Relaxed structures from a DFT study of one NH3 molecule in fluorosilicate glass (SiOF) with 7% F (modelled as Si36F8O68)

They can include metastable forms, forms that only their symmetry keeps from distorting, and reference structures, such as a clean host or a free molecule. Many lattices were held, and may come from another functional. Learned potentials proposed many of the starting structures, and made any amorphous part.

A cell of the film with one added NH3 (8 F, 3 H, 1 N, 68 O and 36 Si atoms), relaxed in r2SCAN+rVV10:
116
Lattice="11.8931 -0.1358 -0.2051 -0.1372 11.8298 0.1637 -0.206 0.1629 12.0272" pbc="T T T"
O 5.866 3.289 0.031
F 10.092 0.396 0.053
O 11.072 3.754 0.217
F 3.305 0.014 0.635
Si 0.631 3.232 0.67
O 0.485 1.631 0.82
O 7.177 7.981 0.819
O 6.111 5.593 1.287
O 2.333 7.015 1.325
Si 5.58 4.067 1.413
O 3.989 4.037 1.762
Si 6.582 6.991 1.938
O 1.301 3.901 1.959
Si 3.348 11.459 2.319
O 4.24 10.118 2.404
O 6.399 3.328 2.596
O 5.279 7.689 2.584
Si 2.694 4.093 2.747
F 9.868 2.138 2.826
O 4.203 0.875 2.896
Si 2.08 6.967 2.916
O 1.905 11.182 2.956
O 11.627 0.323 3.099
O 7.712 6.743 3.075
O 0.507 7.166 3.222
Si 4.383 8.791 3.326
O 11.709 9.562 3.348
O 2.62 5.541 3.467
O 2.924 8.16 3.626
O 2.75 2.895 3.833
Si 10.543 1.195 3.898
Si 11.569 8.068 3.939
Si 0.58 11.077 3.858
O 10.019 7.644 3.989
Si 3.841 1.762 4.213
Si 6.535 3.033 4.165
Si 8.475 7.385 4.352
O 7.615 1.89 4.451
O 9.479 0.187 4.601
O 7.739 8.766 4.744
O 5.084 9.186 4.728
O 5.134 2.527 4.771
O 6.977 4.37 4.939
O 6.799 11.177 4.858
O 11.23 2.113 5.013
Si 7.982 0.495 5.141
Si 6.516 9.651 5.287
O 3.309 0.776 5.351
O 0.955 11.216 5.436
O 8.384 6.412 5.648
O 0.38 8.213 5.59
F 9.471 4.076 5.675
Si 8.122 4.856 5.957
Si 2.043 0.298 6.225
O 0.595 4.127 6.521
Si 0.054 2.602 6.608
O 7.916 0.603 6.746
O 1.302 1.599 6.805
F 6.447 9.538 6.865
Si 0.24 8.116 7.181
O 10.742 8.708 7.397
O 7.714 4.5 7.465
O 2.702 5.454 7.49
Si 1.094 5.183 7.623
O 0.256 6.553 7.553
O 2.481 11.267 7.608
O 10.959 2.301 7.662
F 11.275 11.196 7.788
O 1.47 8.837 7.944
O 5.197 4.716 8.178
Si 10.401 9.967 8.339
O 8.867 10.427 8.251
Si 8.062 11.844 8.38
Si 3.873 5.522 8.617
Si 2.302 10.052 8.63
Si 6.714 4.574 8.729
F 9.431 6.732 8.718
O 4.287 7.041 8.906
O 9.096 1.075 9.03
H 4.077 1.264 8.954
Si 10.382 2.04 9.131
O 0.837 4.537 9.092
O 3.769 9.553 9.056
O 6.7 11.635 9.219
O 7.138 5.884 9.598
H 3.892 2.69 9.747
O 6.84 3.265 9.657
N 4.217 1.731 9.85
O 9.948 3.443 9.808
Si 4.26 8.287 9.926
O 10.873 9.693 9.855
O 3.277 4.859 9.989
Si 8.536 6.591 10.015
O 1.515 10.533 9.96
O 11.433 1.285 10.124
Si 1.71 4.811 10.424
H 3.596 1.276 10.518
O 5.712 8.521 10.539
O 8.277 8.063 10.598
Si 6.421 11.612 10.818
Si 0.327 10.051 10.942
O 9.331 5.671 11.072
O 1.27 6.231 11.056
O 3.223 8.006 11.136
F 4.918 11.202 11.099
Si 6.882 2.792 11.215
Si 9.6 4.083 11.26
O 6.91 1.183 11.353
Si 7.057 8.796 11.375
O 1.441 3.628 11.458
O 7.298 10.394 11.464
Si 11.402 0.673 11.628
O 0.726 8.696 11.71
O 8.275 3.369 11.848
Si 1.841 7.537 11.815
O 0.044 11.184 12.051

A cell of the film with one added NH3 (8 F, 3 H, 1 N, 68 O and 36 Si atoms), relaxed in r2SCAN+rVV10:
116
Lattice="11.8931 -0.1358 -0.2051 -0.1372 11.8298 0.1637 -0.206 0.1629 12.0272" pbc="T T T"
F 10.104 0.358 0.005
O 5.921 3.306 0.061
O 11.103 3.759 0.238
Si 0.658 3.197 0.64
O 0.485 1.596 0.797
F 3.125 11.75 0.786
O 7.148 8.028 0.912
H 11.16 8.196 1.113
O 6.157 5.61 1.335
Si 5.626 4.08 1.444
O 2.387 7.053 1.37
H 10.108 7.042 1.631
H 9.704 8.635 1.747
O 4.038 4.036 1.762
N 10.476 7.973 1.841
O 1.367 3.859 1.91
Si 6.591 7.001 2.029
Si 3.333 11.391 2.307
O 4.229 10.047 2.38
O 6.447 3.338 2.619
Si 2.735 4.064 2.737
O 5.298 7.655 2.724
F 9.903 2.119 2.76
O 4.206 0.815 2.856
Si 2.095 6.937 2.966
O 1.916 11.113 2.993
O 7.758 6.767 3.132
O 11.733 0.4 3.156
O 0.524 7.079 3.233
O 11.619 9.639 3.311
Si 4.363 8.781 3.385
O 2.652 5.5 3.469
O 2.925 8.125 3.697
Si 11.416 8.061 3.717
O 2.801 2.859 3.811
Si 10.569 1.225 3.88
Si 0.586 11.067 3.897
Si 3.865 1.697 4.181
Si 6.558 3.018 4.187
O 9.967 7.589 4.32
O 9.508 0.177 4.539
O 7.707 1.943 4.474
Si 8.395 7.411 4.495
O 5.18 2.417 4.746
O 7.661 8.822 4.757
O 5.025 9.284 4.772
O 6.792 11.249 4.839
O 11.146 2.193 5.017
O 6.907 4.359 4.998
Si 8.032 0.515 5.12
O 3.313 0.726 5.32
Si 6.468 9.741 5.307
O 0.359 8.286 5.384
O 0.963 11.173 5.476
F 9.444 4.262 5.643
O 8.111 6.477 5.79
Si 8.038 4.888 6.011
Si 2.05 0.297 6.223
O 0.618 4.156 6.494
Si 0.057 2.644 6.574
O 7.994 0.595 6.727
O 1.296 1.625 6.717
F 6.421 9.667 6.888
Si 0.267 8.178 6.96
O 10.778 8.741 7.29
O 0.298 6.621 7.396
O 7.721 4.427 7.514
O 2.725 5.465 7.471
Si 1.104 5.25 7.567
O 10.997 2.338 7.656
O 1.504 8.89 7.746
O 2.483 11.34 7.658
F 11.317 11.204 7.85
O 5.2 4.697 8.187
O 8.911 10.419 8.249
Si 10.442 9.933 8.301
Si 8.126 11.843 8.364
Si 3.872 5.503 8.618
Si 2.309 10.032 8.561
Si 6.702 4.538 8.758
F 9.398 6.812 8.76
O 4.325 7.01 8.925
O 9.131 1.095 9.016
O 3.77 9.513 9.001
Si 10.421 2.054 9.115
O 0.803 4.667 9.059
O 6.766 11.644 9.21
O 7.15 5.833 9.642
O 6.789 3.221 9.686
O 9.99 3.453 9.812
O 10.876 9.58 9.82
Si 4.224 8.27 9.916
O 1.516 10.392 9.93
O 3.25 4.862 9.983
O 11.462 1.279 10.098
Si 8.52 6.592 10.055
Si 1.684 4.815 10.404
O 5.641 8.515 10.615
O 8.212 8.037 10.689
Si 6.426 11.623 10.79
Si 0.32 9.976 10.912
F 4.874 11.362 10.936
O 9.362 5.682 11.093
O 3.15 8.003 11.094
Si 6.928 2.8 11.25
O 1.253 6.179 11.162
Si 9.65 4.091 11.263
O 6.889 1.191 11.35
O 1.397 3.577 11.373
Si 6.986 8.788 11.438
O 7.218 10.392 11.502
Si 11.419 0.643 11.588
O 8.327 3.366 11.847
O 0.672 8.65 11.774
Si 1.829 7.511 11.862
O 0.029 11.139 11.992

A cell of the film with one added NH3 (8 F, 3 H, 1 N, 68 O and 36 Si atoms), relaxed in r2SCAN+rVV10:
116
Lattice="11.8931 -0.1358 -0.2051 -0.1372 11.8298 0.1637 -0.206 0.1629 12.0272" pbc="T T T"
F 10.124 0.477 0.035
O 5.938 3.201 0.103
O 11.187 3.708 0.071
Si 0.747 3.192 0.554
O 0.587 1.59 0.739
F 3.054 11.674 0.756
O 7.128 7.965 0.896
O 6.118 5.539 1.284
O 2.27 6.939 1.333
Si 5.613 4.009 1.456
O 4.029 3.962 1.808
O 1.34 3.863 1.883
Si 6.555 6.925 1.977
Si 3.252 11.333 2.278
O 4.175 10.007 2.379
O 5.236 7.574 2.643
O 6.441 3.327 2.666
Si 2.693 4.018 2.734
O 4.101 0.767 2.834
F 9.775 2.024 2.779
Si 2.03 6.873 2.923
O 1.825 11.033 2.943
O 11.549 0.216 3.04
O 7.681 6.652 3.114
O 0.458 7.061 3.248
Si 4.327 8.705 3.325
O 11.611 9.449 3.364
O 2.606 5.458 3.477
O 2.879 8.06 3.653
Si 10.482 1.105 3.849
O 2.7 2.808 3.81
Si 0.49 10.97 3.836
Si 11.527 7.959 3.978
O 9.984 7.51 4.094
Si 3.766 1.642 4.166
Si 6.485 2.958 4.224
Si 8.422 7.3 4.402
O 7.59 1.842 4.516
O 9.432 0.106 4.594
O 5.072 2.385 4.725
O 7.688 8.7 4.74
O 5.029 9.135 4.723
O 11.182 2.044 4.938
O 6.754 11.121 4.9
O 6.827 4.276 5.091
Si 7.955 0.431 5.173
O 3.231 0.648 5.296
Si 6.468 9.59 5.285
O 0.849 11.142 5.413
F 9.381 4.031 5.623
O 0.394 8.123 5.603
O 8.239 6.348 5.707
H 4.699 5.724 5.791
Si 8.045 4.778 6.026
Si 1.964 0.208 6.193
H 4.022 7.17 6.207
Si -0.012 2.524 6.549
O 0.475 4.062 6.499
N 4.64 6.425 6.532
O 1.25 1.537 6.744
H 5.566 6.835 6.658
O 7.905 0.531 6.777
F 6.375 9.406 6.859
Si 0.199 8.028 7.193
O 2.547 5.445 7.393
O 10.715 8.67 7.36
O 10.88 2.177 7.587
O 7.744 4.421 7.556
Si 0.977 5.111 7.614
O 0.102 6.469 7.565
O 2.377 11.163 7.574
F 11.211 11.14 7.833
O 1.448 8.71 7.968
O 5.203 4.59 8.185
O 8.81 10.321 8.248
Si 3.911 5.598 8.323
Si 10.351 9.884 8.344
Si 8.053 11.76 8.404
Si 2.236 9.976 8.636
F 9.258 6.802 8.659
Si 6.679 4.474 8.786
O 4.302 7.048 8.945
O 9.114 0.954 9.061
Si 10.38 1.954 9.089
O 0.775 4.46 9.085
O 3.71 9.532 9.094
O 6.699 11.581 9.261
O 6.807 3.154 9.707
O 9.921 3.365 9.729
O 3.281 4.908 9.748
O 7.098 5.778 9.676
O 10.799 9.573 9.859
O 1.417 10.45 9.945
Si 8.484 6.549 10.016
Si 4.21 8.266 9.969
O 11.469 1.247 10.074
Si 1.792 4.779 10.316
O 5.648 8.541 10.612
O 8.202 7.987 10.671
Si 0.252 9.96 10.946
Si 6.446 11.58 10.862
O 9.41 5.638 10.969
O 1.291 6.163 11.018
F 4.9 11.343 11.09
Si 9.677 4.052 11.176
O 3.177 8.001 11.186
Si 6.969 2.757 11.275
O 6.971 1.147 11.389
O 1.604 3.597 11.391
Si 7.002 8.753 11.439
O 7.267 10.35 11.534
Si 11.432 0.65 11.586
O 0.66 8.613 11.725
O 8.36 3.376 11.843
Si 1.796 7.465 11.814
O -0.039 11.115 12.032

A cell of the film with one added NH3 (8 F, 3 H, 1 N, 68 O and 36 Si atoms), relaxed in r2SCAN+rVV10:
116
Lattice="11.8931 -0.1358 -0.2051 -0.1372 11.8298 0.1637 -0.206 0.1629 12.0272" pbc="T T T"
F 10.097 0.409 -0.036
O 5.884 3.353 0.022
O 11.082 3.778 0.184
F 3.405 0.039 0.606
Si 0.644 3.25 0.604
O 0.487 1.648 0.747
O 6.991 8.149 0.819
O 6.073 5.691 1.206
O 2.356 7.086 1.279
Si 5.561 4.164 1.378
O 3.971 4.109 1.701
O 1.303 3.91 1.903
Si 6.519 7.071 1.913
Si 3.395 11.498 2.293
O 4.262 10.143 2.418
O 6.363 3.488 2.608
Si 2.683 4.145 2.694
O 5.236 7.679 2.675
F 9.9 2.218 2.76
O 4.248 0.916 2.88
Si 2.058 7.022 2.86
O 1.934 11.258 2.904
O 11.644 0.38 3.017
O 7.706 6.79 2.985
O 0.474 7.214 3.118
O 2.583 5.59 3.414
Si 4.348 8.824 3.361
O -0.157 9.758 3.464
O 2.87 8.216 3.612
Si 10.558 1.247 3.815
O 2.771 2.951 3.784
Si 11.553 8.127 3.837
Si 0.598 11.136 3.783
O 9.991 7.753 3.869
Si 3.85 1.813 4.174
Si 6.528 3.101 4.154
O 7.58 1.908 4.317
Si 8.466 7.434 4.264
O 9.475 0.234 4.479
O 7.681 8.775 4.69
O 5.127 2.59 4.775
O 5.035 9.244 4.765
O 6.8 11.203 4.829
Si 7.986 0.54 5.04
O 11.246 2.132 4.956
O 7.004 4.369 5.013
O 3.3 0.848 5.323
Si 6.496 9.684 5.275
O 0.951 11.274 5.368
O 8.449 6.445 5.55
O 0.353 8.23 5.491
F 9.533 4.106 5.578
Si 8.21 4.903 5.932
Si 2.035 0.33 6.179
Si 0.053 2.655 6.548
O 0.611 4.169 6.462
O 7.976 0.711 6.643
O 1.296 1.636 6.777
F 6.485 9.586 6.853
H 4.077 3.084 7.004
Si 0.199 8.154 7.081
O 10.716 8.8 7.26
O 2.66 5.603 7.384
O 7.924 4.612 7.485
O 0.167 6.592 7.473
O 2.482 11.284 7.543
O 10.955 2.377 7.6
Si 1.082 5.267 7.552
F 11.315 11.265 7.724
O 1.429 8.87 7.838
N 3.694 3.222 7.942
H 2.78 2.766 7.962
O 5.406 5.001 7.971
Si 8.236 0.125 8.119
Si 10.424 10.034 8.248
O 8.903 10.541 8.186
Si 3.877 5.341 8.472
Si 2.313 10.037 8.539
H 4.298 2.703 8.582
Si 6.824 4.757 8.668
F 9.528 7.002 8.813
O 4.205 6.919 8.889
O 3.765 9.477 8.917
O 9.074 1.207 8.965
O 0.874 4.599 9.023
Si 10.386 2.139 9.074
O 6.714 11.742 9.079
O 6.736 3.423 9.599
O 7.267 5.998 9.609
O 9.98 3.553 9.752
Si 4.231 8.206 9.811
O 10.897 9.711 9.753
O 1.548 10.519 9.883
O 3.321 4.829 9.951
O 11.422 1.349 10.051
Si 8.616 6.752 10.079
Si 1.76 4.837 10.364
O 5.691 8.509 10.411
O 8.266 8.18 10.723
F 4.783 11.534 10.748
Si 6.348 11.736 10.656
Si 0.346 10.061 10.854
O 1.312 6.243 11.026
Si 6.891 2.929 11.148
O 9.427 5.786 11.085
O 3.228 8.068 11.085
O 6.842 1.315 11.185
Si 9.646 4.186 11.211
Si 6.938 8.88 11.344
O 1.432 3.647 11.382
O 7.088 10.497 11.394
Si 11.408 0.702 11.542
O 0.714 8.709 11.642
O 8.29 3.481 11.754
Si 1.859 7.572 11.758
O 0.055 11.216 11.941

A cell of the film with one added NH3 (8 F, 3 H, 1 N, 68 O and 36 Si atoms), relaxed in r2SCAN+rVV10:
116
Lattice="12.0532 0.0236 -0.2607 0.0233 12.0602 -0.1696 -0.2632 -0.1715 11.6149" pbc="T T T"
Si 4.207 11.326 -0.104
O 10.969 2.521 0.072
O 2.943 7.498 0.131
O 8.941 0.905 0.518
O 11.2 8.379 0.504
O 7.268 6.961 0.581
O 5.643 11.02 0.596
O 3.397 2.66 0.835
Si 4.548 3.8 1.001
O 3.198 0.066 1.069
O 3.865 5.233 1.112
Si 9.924 1.993 1.198
Si 3.215 6.65 1.472
Si 2.87 1.464 1.795
O 8.977 3.166 1.779
Si 10.701 8.385 2.037
O 1.306 1.564 2.139
O 1.767 6.49 2.14
Si 7.904 7.048 2.067
O 9.114 8.118 2.111
Si 6.047 11.366 2.113
O 10.774 1.357 2.408
O 5.368 3.43 2.368
O 6.148 0.9 2.509
O 8.48 5.609 2.482
O 4.218 7.369 2.526
F 7.429 10.69 2.454
O 11.065 9.838 2.652
O 11.478 7.216 2.846
Si 8.943 4.187 3.026
O 4.857 10.764 3.011
O 6.769 7.468 3.127
O 3.696 1.579 3.208
Si 5.248 2.056 3.224
Si 0.209 1.331 3.294
Si 0.882 6.593 3.47
O 10.414 4.252 3.667
Si 5.287 7.389 3.742
O 0.423 11.94 3.807
Si 11.5 10.721 3.925
O 0.798 5.098 4.065
O 7.945 3.676 4.191
O 2.677 9.885 4.293
O 0.315 2.506 4.415
Si 11.82 4.037 4.396
Si 4.275 10.126 4.354
O 1.6 7.532 4.569
O 5.003 8.713 4.626
O 10.17 11.341 4.602
O 5.812 2.264 4.723
O 5.145 6.137 4.767
O 8.204 1.117 4.881
Si 7.366 2.493 5.097
Si 1.676 9.001 5.226
O 0.245 9.762 5.238
O 4.57 11.15 5.555
Si 9.381 0.352 5.671
F 7.405 9.894 5.669
O 11.688 4.323 5.986
F 11.512 6.923 6.048
F 10.399 1.487 6.135
Si 4.887 5.918 6.352
F 7.469 2.873 6.627
O 3.811 4.715 6.561
O 2.205 8.885 6.748
H 0.305 1.556 6.8
O 8.861 11.69 6.83
O 4.264 7.243 7.026
Si 7.654 10.64 7.048
H 1.752 0.829 7.141
Si -0.032 5.629 7.116
O 6.264 5.559 7.11
Si 4.768 11.166 7.146
O 1.548 5.808 7.375
O 6.33 11.474 7.447
N 0.86 1.13 7.543
Si 2.69 4.705 7.731
Si 3.449 8.449 7.695
O 4.431 9.737 7.821
H 0.356 0.303 7.866
O 3.778 0.268 7.873
O 1.974 3.28 7.852
O 8.047 9.525 8.136
O 8.617 5.497 8.22
O 11.251 5.58 8.242
Si 7.031 5.36 8.515
Si 1.182 2.425 9.044
O 11.632 2.258 9.102
F 3.442 5.144 9.063
O 4.61 2.332 9.229
O 6.709 3.926 9.178
Si 9.934 5.501 9.152
O 2.975 8.043 9.18
Si 3.706 1.001 9.325
O 6.639 6.512 9.571
O 2.184 1.309 9.716
O 9.221 1.587 9.689
Si 8.35 9.785 9.715
O 9.961 4.146 10.008
O 9.904 9.457 10.025
O 7.99 11.332 9.959
Si 10.427 2.603 10.099
Si 5.872 2.892 10.073
O 9.929 6.793 10.133
F 0.071 8.155 10.092
F 1.36 3.621 10.168
O 4.311 -0.026 10.398
O 6.76 1.618 10.518
Si 10.711 8.151 10.537
Si 8.136 0.796 10.599
O 7.456 8.816 10.62
Si 3.454 8.273 10.707
Si 6.539 7.506 10.824
O 5.019 7.988 10.918
O 3.173 9.817 11.088
O 5.321 3.64 11.392

A cell of the film with one added NH3 (8 F, 3 H, 1 N, 68 O and 36 Si atoms), relaxed in r2SCAN+rVV10:
116
Lattice="12.0532 0.0236 -0.2607 0.0233 12.0602 -0.1696 -0.2632 -0.1715 11.6149" pbc="T T T"
O 5.733 3.658 -0.137
Si 4.087 11.308 -0.057
H 11.655 11.205 -0.006
O 10.771 2.72 0.129
O 3.225 7.33 0.068
O 11.051 8.536 0.442
O 8.899 0.863 0.457
O 5.589 11.11 0.53
O 7.073 7.187 0.669
O 3.538 2.6 0.953
Si 4.727 3.701 1.112
O 3.131 0.05 1.162
Si 9.839 1.942 1.207
O 4.08 5.15 1.251
Si 3.387 6.578 1.481
Si 2.961 1.451 1.941
O 8.816 2.954 1.948
Si 10.675 8.414 2.007
O 1.901 6.464 2.081
Si 7.848 7.031 2.08
Si 6.089 11.252 2.051
O 8.34 5.503 2.219
O 9.124 8.012 2.171
F 7.446 10.468 2.214
O 10.816 1.267 2.288
O 1.407 1.659 2.272
O 5.561 3.294 2.455
O 6.301 0.736 2.621
O 4.316 7.365 2.553
O 10.975 9.871 2.646
O 11.593 7.271 2.69
O 4.925 10.601 2.947
Si 8.869 4.196 2.971
Si 0.194 1.338 3.285
O 3.865 1.485 3.307
Si 5.436 1.924 3.32
O 6.831 7.342 3.294
O 10.394 4.391 3.441
Si 0.955 6.589 3.372
Si 5.314 7.34 3.83
O 0.435 11.934 3.764
Si 11.498 10.734 3.91
O 0.797 5.092 3.954
O 2.716 9.837 4.244
O 7.98 3.881 4.291
Si 11.737 4.1 4.268
Si 4.311 10.077 4.329
O 0.142 2.536 4.378
O 1.634 7.492 4.529
O 5.031 8.676 4.7
O 10.225 11.372 4.667
O 6.053 2.161 4.795
O 5.045 6.091 4.839
O 8.621 1.418 5.012
O 0.258 9.717 5.146
Si 7.555 2.621 5.19
Si 1.688 8.975 5.169
F 7.43 10.06 5.513
O 4.585 11.172 5.473
Si 9.611 0.428 5.82
O 11.521 4.445 5.836
F 11.344 7.04 5.978
Si 4.754 5.892 6.42
F 10.781 1.284 6.45
O 3.636 4.716 6.641
F 7.553 3.023 6.716
Si 11.842 5.741 6.741
O 2.166 8.889 6.709
Si 7.651 10.702 6.948
O 8.857 11.764 6.857
O 4.168 7.233 7.087
Si 4.756 11.201 7.072
O 6.101 5.506 7.204
O 1.37 5.901 7.277
O 6.318 11.497 7.387
Si 3.395 8.504 7.687
O 4.402 9.772 7.739
O 3.787 0.309 7.815
Si 2.484 4.837 7.767
O 8.019 9.51 7.968
O 1.711 3.464 8.115
O 11.091 5.615 8.138
O 8.458 5.605 8.249
Si 6.902 5.318 8.588
F 3.195 5.34 9.098
Si 9.817 5.516 9.107
O 6.662 3.838 9.181
O 2.908 8.18 9.191
Si 3.596 0.972 9.272
O 11.715 2.445 9.282
O 4.499 2.31 9.352
Si 1.228 2.717 9.471
Si 8.429 9.703 9.529
O 2.047 1.337 9.559
O 9.273 1.532 9.644
O 6.47 6.375 9.728
O 10.001 9.354 9.733
O 9.809 4.124 9.883
O 8.097 11.235 9.875
H 11.707 11.259 10.027
Si 10.356 2.631 10.132
Si 5.871 2.776 10.084
O 9.928 6.728 10.177
F 0.132 7.996 10.181
O 4.033 -0.115 10.363
O 6.757 1.452 10.352
Si 8.178 0.703 10.514
Si 10.71 8.106 10.483
O 7.627 8.68 10.462
F 1.577 3.672 10.691
Si 3.48 8.315 10.697
O 5.089 8.302 10.707
Si 6.51 7.572 10.799
N 11.678 11.736 10.927
O 3.047 9.757 11.29
H 0.567 -0.113 11.586

A cell of the film with one added NH3 (8 F, 3 H, 1 N, 68 O and 36 Si atoms), relaxed in r2SCAN+rVV10:
116
Lattice="12.0532 0.0236 -0.2607 0.0233 12.0602 -0.1696 -0.2632 -0.1715 11.6149" pbc="T T T"
Si 4.093 11.283 -0.059
O 10.883 2.58 0.105
O 3.256 7.316 0.058
O 8.945 0.838 0.455
O 11.054 8.542 0.456
O 5.59 11.054 0.534
O 7.064 7.22 0.671
O 3.507 2.558 0.915
Si 4.668 3.688 1.086
O 3.14 0.004 1.175
Si 9.875 1.926 1.206
O 3.981 5.112 1.266
Si 3.367 6.577 1.48
O 8.864 3.008 1.844
Si 2.935 1.416 1.918
Si 10.664 8.447 2.02
O 1.868 6.54 2.055
Si 7.85 7.051 2.076
Si 6.084 11.241 2.053
O 8.363 5.527 2.199
O 9.112 8.046 2.169
F 7.454 10.485 2.233
O 10.805 1.268 2.332
O 1.382 1.621 2.252
O 5.525 3.284 2.413
O 6.267 0.739 2.584
O 4.32 7.326 2.556
O 11.568 7.296 2.716
O 10.954 9.899 2.67
Si 8.878 4.203 2.93
O 4.933 10.592 2.966
Si 0.198 1.33 3.309
O 3.831 1.484 3.29
Si 5.401 1.921 3.291
O 6.834 7.334 3.297
Si 0.935 6.606 3.359
O 10.388 4.376 3.451
Si 5.318 7.317 3.833
O 0.436 11.94 3.813
O 0.794 5.091 3.893
Si 11.485 10.743 3.946
O 7.954 3.839 4.207
O 2.714 9.808 4.233
Si 11.751 4.109 4.254
Si 4.308 10.055 4.336
O 0.174 2.55 4.375
O 1.625 7.465 4.543
O 5.025 8.652 4.702
O 10.22 11.394 4.697
O 6.014 2.164 4.764
O 5.066 6.067 4.845
O 8.562 1.366 4.957
Si 7.534 2.594 5.134
O 0.254 9.691 5.138
Si 1.682 8.956 5.162
F 7.416 10.109 5.524
O 4.562 11.141 5.493
Si 9.6 0.461 5.834
O 11.561 4.484 5.818
F 11.376 7.072 6.088
F 10.666 1.49 6.383
Si 4.787 5.877 6.428
F 7.55 3.036 6.651
O 3.688 4.686 6.667
O 2.162 8.88 6.704
Si 11.889 5.737 6.774
O 8.801 11.854 6.876
Si 7.639 10.75 6.959
O 4.167 7.211 7.08
Si 4.731 11.174 7.091
O 6.147 5.532 7.212
O 1.42 5.891 7.296
O 6.282 11.496 7.421
N 11.776 11.246 7.467
H 0.667 11.517 7.48
Si 3.386 8.475 7.682
H 11.835 10.254 7.695
O 3.734 0.264 7.831
Si 2.526 4.815 7.782
O 4.392 9.742 7.758
O 8.041 9.549 7.963
O 1.728 3.45 8.113
O 11.156 5.54 8.177
O 8.519 5.54 8.255
H 11.546 11.733 8.333
Si 6.951 5.305 8.588
F 3.232 5.297 9.123
Si 9.867 5.511 9.134
O 11.709 2.41 9.246
O 6.672 3.826 9.169
O 2.883 8.135 9.177
Si 3.595 0.958 9.281
O 4.517 2.285 9.312
Si 1.225 2.714 9.465
Si 8.432 9.735 9.528
O 2.052 1.343 9.582
O 9.266 1.555 9.657
O 6.558 6.359 9.74
O 10.006 9.411 9.758
O 8.074 11.265 9.869
O 9.868 4.154 9.99
Si 10.376 2.636 10.132
Si 5.856 2.789 10.079
O 9.955 6.774 10.142
F 0.141 8.063 10.184
O 4.054 -0.104 10.385
O 6.755 1.489 10.418
Si 8.167 0.722 10.529
Si 10.72 8.155 10.493
O 7.632 8.705 10.455
O 5.096 8.273 10.634
F 1.522 3.686 10.684
Si 3.488 8.291 10.669
Si 6.53 7.578 10.786
O 3.06 9.738 11.248
O 5.398 3.53 11.438

A cell of the film with one added NH3 (8 F, 3 H, 1 N, 68 O and 36 Si atoms), relaxed in r2SCAN+rVV10:
116
Lattice="12.0532 0.0236 -0.2607 0.0233 12.0602 -0.1696 -0.2632 -0.1715 11.6149" pbc="T T T"
Si 4.038 11.267 -0.08
O 3.351 7.256 0.027
O 10.989 2.605 0.123
O 11.038 8.565 0.405
O 9.026 0.906 0.513
O 5.539 11.055 0.51
O 6.964 7.242 0.643
O 3.537 2.594 0.94
O 3.088 0.04 1.116
Si 4.736 3.683 1.106
Si 10.07 1.896 1.278
O 4.109 5.12 1.391
Si 3.433 6.573 1.482
Si 2.962 1.432 1.92
O 9.142 3.004 2.01
O 1.921 6.503 2.018
Si 7.782 6.996 2.017
Si 10.639 8.397 1.957
Si 6.065 11.153 2.023
O 8.143 5.422 2.09
O 9.121 7.883 2.083
F 7.37 10.281 2.17
O 11.027 1.121 2.276
O 1.465 1.692 2.395
O 5.653 3.181 2.361
O 6.385 0.618 2.588
O 11.623 7.308 2.629
O 4.318 7.402 2.558
O 10.83 9.841 2.65
O 4.871 10.583 2.938
Si 8.858 4.27 2.951
O 3.948 1.407 3.241
Si 5.521 1.826 3.244
Si 0.959 6.586 3.299
O 6.836 7.349 3.282
Si 0.323 1.345 3.522
O 10.233 4.839 3.569
O 0.755 5.07 3.818
Si 5.324 7.356 3.828
Si 11.397 10.654 3.922
O 0.351 11.846 3.88
O 11.751 2.703 4.017
O 7.935 3.842 4.215
Si 11.588 4.274 4.23
O 2.668 9.791 4.234
Si 4.26 10.054 4.319
O 1.636 7.417 4.514
O 6.094 2.065 4.737
O 5.027 8.685 4.71
O 10.133 11.248 4.742
O 5.064 6.099 4.83
H 2.468 0.791 5.048
O 8.695 1.436 5
N 1.763 1.531 5.043
H 2.273 2.417 5.034
Si 7.574 2.59 5.143
Si 1.635 8.908 5.143
O 0.18 9.587 5.1
F 7.374 10.11 5.549
O 4.48 11.183 5.454
Si 9.6 0.39 5.832
O 11.578 4.595 5.821
H 1.261 1.484 5.932
F 11.402 7.17 6.207
F 10.848 1.161 6.441
Si 4.792 5.903 6.413
O 3.682 4.71 6.631
F 7.521 3.017 6.662
O 2.123 8.84 6.681
O 8.768 11.849 6.888
Si 7.58 10.767 6.979
Si -0.147 5.78 7.088
O 4.175 7.229 7.083
Si 4.669 11.205 7.056
O 6.151 5.54 7.19
O 1.443 5.928 7.353
O 6.22 11.537 7.385
Si 3.352 8.48 7.665
O 4.328 9.774 7.715
O 3.68 0.308 7.794
Si 2.553 4.839 7.783
O 7.953 9.595 8.017
O 1.768 3.459 8.094
O 8.536 5.505 8.227
O 11.179 5.532 8.221
Si 6.963 5.317 8.565
F 3.305 5.288 9.109
Si 9.864 5.513 9.144
O 11.731 2.499 9.238
O 6.664 3.846 9.156
O 2.86 8.142 9.165
Si 3.588 0.956 9.276
O 4.564 2.24 9.323
Si 1.249 2.763 9.471
O 2.066 1.389 9.609
Si 8.417 9.787 9.564
O 9.309 1.591 9.696
O 6.595 6.407 9.694
O 9.992 9.441 9.719
O 8.092 11.316 9.932
O 9.867 4.183 10.042
Si 5.883 2.8 10.085
O 9.907 6.808 10.109
F 0.117 8.052 10.134
Si 10.418 2.674 10.17
O 4.029 11.886 10.158
Si 10.699 8.178 10.443
O 6.809 1.539 10.484
O 5.097 8.325 10.54
O 7.638 8.749 10.506
Si 8.226 0.774 10.6
Si 3.491 8.281 10.649
F 1.575 3.758 10.664
Si 6.519 7.617 10.751
O 3.025 9.697 11.282
O 5.394 3.575 11.412
